Crystal record: Lu2S2Se (P-3m1)

This crystal was modelled from Sc2S2Se (P-3m1; itself a randomly generated crystal) by replacing Sc by Lu.

We optimised the atoms and lattice with plane-wave PBE+D3(BJ), keeping the symmetry. For comparison we relaxed it with the machine-learned potential PET-OMat-S+D3(BJ).

Computing times, on virtual CPUs of a shared Intel Xeon (Granite Rapids) server
Method | k-points | One run
PBE+D3(BJ) | 8×8×3 | 31 s on 1 CPU
PET-OMat-S+D3(BJ) | n/a | under 1 s on 1 CPU
One run is the wall time to compute the 5-atom cell from scratch, at fixed geometry with those k-points, plus any analysis of its bands, orbitals and charges, which differs between methods.

A machine-learned potential finds that this structure, once disturbed, distorts and gains at least 402 meV per atom. The formation energy's elemental references include the S8 molecule. In PBE+D3(BJ), the valence edge lies off the points of symmetry and was only roughly located, which at times puts the hole mass 10% or more off.

Trigonal, P-3m1 (No. 164), with a = 4.173 Å, c = 10.003 Å
S 2d (2/3, 1/3, 0.1550)
Lu 2c (0, 0, 0.2470)
Se 1b (0, 0, 1/2)

Lu has 3 S at 2.58 and 1 Se at 2.53 Å.

Band gap (eV): PBE+D3(BJ) gives 1.49
Formation energy (eV/atom): PBE+D3(BJ) gives −1.566, PET-OMat-S+D3(BJ) gives −1.620
Volume per atom (Å³): PBE+D3(BJ) gives 30.16, PET-OMat-S+D3(BJ) gives 29.95
Harmonic-mean hole mass (m_e): PBE+D3(BJ) gives 1.19
Highest TO phonon at Γ (cm⁻¹): PBE+D3(BJ) gives 293, PET-OMat-S+D3(BJ) gives 296

In PBE+D3(BJ) the gap is indirect; the valence edge is mainly Se p; the conduction edge is mainly Lu d.

At 0 K, PBE+D3(BJ) finds it unstable, with imaginary vibration at the zone centre (down to 39i cm⁻¹).